Relaxed surfaces of GaSe3Pt (P-3m1)

Miller indices refer to the conventional cell with roughly a = 3.8 Å, c = 19.2 Å. A slab's termination, or an adsorbate's site, needn't be the most stable one. Unless it was free, the lattice is the bulk crystal's, which may come from another functional.

A (0001) slab (2 Ga, 2 Pt and 6 Se atoms), relaxed in r2SCAN+rVV10 with the first 4 atoms held:
10
Lattice="3.7205 0 0 -1.8603 3.2221 0 0 0 30.428" pbc="T T F"
Se 0 2.148 11.88
Se 0 0 14.999
Pt 1.86 1.074 16.302
Se 0 2.148 17.611
Se 1.86 1.074 7.107
Ga 0 0 8.28
Ga 0 0 10.707
Se 1.86 1.074 20.748
Pt 0 2.148 22.054
Se 0 0 23.361

A (0001) slab (2 Ga, 2 Pt and 6 Se atoms), relaxed in r2SCAN+rVV10:
10
Lattice="3.7205 0 0 -1.8603 3.2221 0 0 0 30.4516" pbc="T T F"
Se 1.86 1.074 7.092
Pt 0 2.148 8.401
Se 0 0 9.7
Se 1.86 1.074 12.841
Ga 0 0 14.014
Ga 0 0 16.438
Se 0 2.148 17.61
Se 0 0 20.751
Pt 1.86 1.074 22.051
Se 0 2.148 23.36
